Relaxed structures: Pm-3m ScAl3(100) on I4/mcm Mo2B(211)

4 cells of ScAl3(100) on 2 of Mo2B(211), with [001] along [11-3]; the film is strained by +0.4% and −0.8% in the plane and +0.3% along its normal. The learned potential PET-MAD placed the film on the substrate, for up to three pairs of terminations. DFT then relaxed up to 6 Å on each side of the interface, with the rest of the substrate held and the rest of the film rigid, and the same atoms of each slab alone.

The interface (36 Al, 24 B, 48 Mo and 12 Sc atoms), relaxed in r2SCAN+rVV10:
120
Lattice="3.7016 7.242 0 -5.4545 7.242 0 0 0 38.4" pbc="T T F"
B 0.954 3.382 7.366
B 0.078 10.623 7.366
Mo -1.343 3.886 7.639
Mo -1.217 6.933 7.551
Mo 3.361 6.933 7.551
Mo -2.219 11.128 7.639
Mo -3.327 8.633 7.785
Mo 1.251 8.633 7.785
B -0.086 2.003 7.87
B -0.962 9.245 7.87
Mo -3.577 5.62 7.976
Mo 1.001 5.62 7.976
B -2.508 7.12 9.429
B 2.07 7.12 9.429
Mo 0.91 3.437 9.606
Mo 0.033 10.679 9.606
Mo -1.277 5.149 9.833
Mo -4.753 7.688 9.778
Mo -0.175 7.688 9.778
Mo -2.154 12.391 9.833
Mo -1.42 2.196 10.154
Mo -2.297 9.438 10.154
B -3.527 5.734 10.304
B 1.051 5.734 10.304
B -0.363 3.786 11.56
B -1.24 11.028 11.56
Mo -2.435 7.222 11.717
Mo 2.143 7.222 11.717
Mo -2.599 4.218 12.021
Mo 1.979 4.218 12.021
Mo 0.796 1.82 12.053
Mo -0.081 9.062 12.053
Mo -0.179 6.054 12.406
Mo -1.056 13.296 12.406
B -1.493 2.159 12.582
B -2.37 9.401 12.582
B -3.604 7.692 13.679
B 0.974 7.692 13.679
Mo -0.34 3.797 13.855
Mo -1.217 11.039 13.855
Mo -0.421 0.785 14.224
Mo -2.567 5.656 14.241
Mo -1.293 8.031 14.225
Mo 2.022 5.657 14.255
Mo -3.501 9.897 14.647
Mo 1.072 9.894 14.654
B -0.292 5.917 14.81
B -1.167 13.168 14.826
B -1.424 4.402 15.827
B -2.304 11.623 15.876
Mo -3.678 7.623 16.026
Mo 0.906 7.608 16.012
Mo -0.471 2.274 16.424
Mo 0.847 4.598 16.433
Mo -1.343 9.513 16.442
Mo -0.049 11.853 16.446
Mo -1.385 6.527 16.777
Mo 3.204 6.512 16.837
B -3.686 9.725 17.11
B 0.875 9.677 17.091
B -4.703 8.323 17.963
B -0.14 8.264 17.986
Mo -1.606 4.145 18.176
Mo -2.419 11.438 18.314
Mo 0.785 6.038 18.529
Mo -3.774 6.093 18.565
Mo -2.481 8.415 18.604
Mo 2.111 8.387 18.582
B -1.441 6.364 19.002
Mo 0.657 3.099 19.113
Mo -0.189 10.265 19.094
B 3.075 6.345 19.191
Al -4.928 8.046 20.348
Al 0.084 7.834 20.353
Al -0.775 4.963 20.567
Al -1.697 2.57 20.732
Al 1.781 5.077 20.718
Al -2.607 9.894 20.728
Al -1.071 12.367 20.708
Al -2.454 7.009 20.889
Sc 0.646 3.225 22.692
Sc 2.625 6.945 22.787
Sc -2.84 4.984 22.851
Al -0.121 6.068 22.885
Sc -1.037 8.761 22.877
Al -3.802 7.777 23
Al -2.01 11.423 22.984
Al 1.695 9.579 23.259
Al 1.674 5.08 24.891
Al -1.959 6.88 24.932
Al -2.903 9.598 24.937
Al -1.016 13.236 24.927
Al -0.145 1.445 24.964
Al -1.025 4.197 24.953
Al 0.774 7.755 24.967
Al -0.157 10.529 24.966
Sc 0.761 3.266 26.999
Sc -2.892 5.077 26.999
Al -0.138 5.983 27.004
Sc 2.612 6.887 26.999
Al -3.791 7.793 27.004
Sc -1.041 8.698 26.999
Al 1.712 9.604 27.004
Al -1.94 11.414 27.004
Al -0.166 1.46 29.072
Al -1.064 4.177 29.073
Al 1.685 5.081 29.072
Al -1.968 6.891 29.072
Al 0.787 7.798 29.073
Al -2.866 9.609 29.073
Al -0.117 10.512 29.072
Al -1.015 13.23 29.073
Sc 0.757 3.27 31.082
Sc -2.895 5.08 31.082
Al -0.141 5.987 31.107
Sc 2.608 6.891 31.082
Al -3.793 7.798 31.107
Sc -1.045 8.701 31.082
Al 1.71 9.608 31.107
Al -1.943 11.419 31.107

The strained slab of Pm-3m ScAl3(100) alone (36 Al and 12 Sc atoms), relaxed in r2SCAN+rVV10:
48
Lattice="3.7016 7.242 0 -5.4545 7.242 0 0 0 24" pbc="T T F"
Al -0.123 1.475 6.847
Al -1.024 4.191 6.83
Al 1.728 5.096 6.847
Al -1.925 6.907 6.847
Al 0.827 7.812 6.83
Al -2.826 9.623 6.83
Al -0.074 10.527 6.847
Al -0.975 13.243 6.83
Sc 0.802 3.285 8.944
Sc -2.85 5.096 8.944
Al -0.099 6.001 8.892
Sc 2.653 6.906 8.944
Al -3.751 7.812 8.892
Sc -0.999 8.717 8.944
Al 1.752 9.622 8.892
Al -1.9 11.433 8.892
Al -0.123 1.474 10.981
Al -1.024 4.191 10.996
Al 1.728 5.095 10.981
Al -1.925 6.906 10.981
Al 0.827 7.812 10.996
Al -2.826 9.622 10.996
Al -0.074 10.527 10.981
Al -0.975 13.243 10.996
Sc 0.802 3.285 13.035
Sc -2.851 5.095 13.035
Al -0.097 6.001 13.04
Sc 2.653 6.906 13.035
Al -3.75 7.812 13.04
Sc -1 8.716 13.035
Al 1.754 9.622 13.04
Al -1.899 11.433 13.04
Al -0.125 1.479 15.108
Al -1.022 4.196 15.108
Al 1.726 5.1 15.108
Al -1.927 6.91 15.108
Al 0.828 7.817 15.108
Al -2.824 9.627 15.108
Al -0.076 10.531 15.108
Al -0.974 13.249 15.108
Sc 0.798 3.288 17.118
Sc -2.854 5.099 17.118
Al -0.1 6.006 17.142
Sc 2.649 6.909 17.118
Al -3.752 7.816 17.142
Sc -1.003 8.72 17.118
Al 1.751 9.627 17.142
Al -1.901 11.438 17.142

The interface (36 Al, 24 B, 48 Mo and 12 Sc atoms), relaxed in r2SCAN+rVV10:
120
Lattice="3.7016 7.242 0 -5.4545 7.242 0 0 0 38.4" pbc="T T F"
B 0.954 3.382 7.253
B 0.078 10.623 7.253
Mo -1.217 6.933 7.437
Mo 3.361 6.933 7.437
Mo -1.343 3.886 7.526
Mo -2.219 11.128 7.526
Mo -3.327 8.633 7.672
Mo 1.251 8.633 7.672
B -0.086 2.003 7.757
B -0.962 9.245 7.757
Mo -3.577 5.62 7.862
Mo 1.001 5.62 7.862
B -2.508 7.12 9.316
B 2.07 7.12 9.316
Mo 0.91 3.437 9.493
Mo 0.033 10.679 9.493
Mo -1.277 5.149 9.72
Mo -4.753 7.688 9.665
Mo -0.175 7.688 9.665
Mo -2.154 12.391 9.72
Mo -1.42 2.196 10.041
Mo -2.297 9.438 10.041
B -3.527 5.734 10.19
B 1.051 5.734 10.19
B -0.363 3.786 11.447
B -1.24 11.028 11.447
Mo -2.435 7.222 11.604
Mo 2.143 7.222 11.604
Mo 0.796 1.82 11.94
Mo -2.599 4.218 11.907
Mo 1.979 4.218 11.907
Mo -0.081 9.062 11.94
Mo -0.179 6.054 12.292
Mo -1.056 13.296 12.292
B -1.493 2.159 12.468
B -2.37 9.401 12.468
B -3.604 7.692 13.566
B 0.974 7.692 13.566
Mo -0.34 3.797 13.742
Mo -1.217 11.039 13.742
Mo -0.434 0.81 14.086
Mo 2.056 5.64 14.143
Mo -2.519 5.655 14.149
Mo -1.295 8.044 14.101
Mo -3.512 9.879 14.472
Mo 1.056 9.875 14.469
B -0.202 6.036 14.635
B -1.037 13.319 14.596
B -1.543 4.199 15.814
B -2.429 11.401 15.895
Mo -3.679 7.684 15.986
Mo 0.888 7.659 15.983
Mo -0.357 2.209 16.336
Mo 0.781 4.677 16.295
Mo -0.094 11.919 16.292
Mo -1.238 9.455 16.378
Mo 3.18 6.435 16.538
Mo -1.404 6.487 16.642
B 1.119 9.96 16.736
B -3.431 10.016 16.775
Mo -1.531 4.261 18.097
B -4.978 7.867 18.115
B -0.411 7.949 18.183
Mo -2.414 11.524 18.286
Mo 1.95 8.456 18.422
Mo -2.676 8.53 18.475
Mo 0.602 2.879 18.643
Mo -3.747 5.995 18.598
Mo 0.843 6.012 18.625
B 3.149 6.5 18.671
Mo -0.128 10.26 18.684
B -1.404 6.588 18.944
Sc -0.112 8.33 20.714
Al -1.066 2.31 20.811
Sc -1.709 5 20.847
Sc -3.515 10.357 20.933
Al -0.851 11.417 20.904
Sc -1.891 14.121 20.871
Al -2.831 7.58 20.969
Al 0.979 5.773 21.232
Al 0.936 10.381 22.893
Al -0.016 4 22.988
Al -3.658 5.848 22.961
Al -0.93 6.747 22.989
Al 1.836 7.705 22.968
Al -4.566 8.571 22.963
Al -1.767 9.457 22.981
Al -2.635 12.181 22.988
Al -0.928 2.232 25.033
Sc -1.836 4.936 25.047
Al 0.928 5.85 25.019
Al -2.72 7.665 25.032
Sc 0.034 8.581 25.034
Sc -3.627 10.37 25.033
Al -0.873 11.279 25.039
Sc -1.769 13.997 25.045
Al 0.004 4.039 27.089
Al -3.649 5.849 27.089
Al -0.899 6.756 27.088
Al 1.854 7.66 27.089
Al -4.552 8.567 27.088
Al -1.798 9.47 27.089
Al 0.952 10.377 27.088
Al -2.701 12.188 27.088
Sc -1.825 4.944 29.118
Sc 0.026 8.566 29.118
Sc -3.627 10.376 29.118
Sc -1.776 13.997 29.118
Al -0.923 2.23 29.18
Al 0.928 5.851 29.18
Al -2.724 7.662 29.18
Al -0.874 11.283 29.18
Al 0.002 4.043 31.224
Al -3.651 5.854 31.224
Al -0.899 6.756 31.222
Al 1.853 7.664 31.224
Al -4.552 8.566 31.222
Al -1.8 9.475 31.224
Al 0.951 10.377 31.222
Al -2.701 12.187 31.222

The strained slab of Pm-3m ScAl3(100) alone (36 Al and 12 Sc atoms), relaxed in r2SCAN+rVV10:
48
Lattice="3.7016 7.242 0 -5.4545 7.242 0 0 0 24" pbc="T T F"
Sc -1.801 4.985 6.827
Sc 0.05 8.605 6.827
Sc -3.603 10.416 6.827
Sc -1.752 14.037 6.827
Al -0.9 2.269 6.937
Al 0.951 5.89 6.937
Al -2.702 7.7 6.937
Al -0.851 11.321 6.937
Al 0.026 4.079 8.88
Al -3.627 5.89 8.88
Al -0.875 6.795 8.874
Al 1.877 7.7 8.88
Al -4.528 8.606 8.874
Al -1.776 9.511 8.88
Al 0.975 10.416 8.874
Al -2.677 12.227 8.874
Al -0.9 2.268 10.955
Sc -1.8 4.984 10.954
Al 0.951 5.89 10.954
Al -2.702 7.7 10.955
Sc 0.05 8.605 10.954
Sc -3.602 10.416 10.954
Al -0.851 11.321 10.954
Sc -1.751 14.037 10.954
Al 0.027 4.078 13.007
Al -3.626 5.888 13.007
Al -0.876 6.795 13.006
Al 1.878 7.699 13.007
Al -4.528 8.606 13.006
Al -1.775 9.509 13.007
Al 0.975 10.416 13.006
Al -2.678 12.227 13.006
Sc -1.802 4.984 15.036
Sc 0.049 8.605 15.036
Sc -3.604 10.415 15.036
Sc -1.753 14.036 15.036
Al -0.9 2.269 15.098
Al 0.951 5.89 15.098
Al -2.701 7.701 15.098
Al -0.851 11.322 15.098
Al 0.025 4.082 17.142
Al -3.628 5.893 17.142
Al -0.876 6.795 17.14
Al 1.876 7.704 17.142
Al -4.529 8.606 17.14
Al -1.777 9.514 17.142
Al 0.974 10.416 17.14
Al -2.678 12.227 17.14
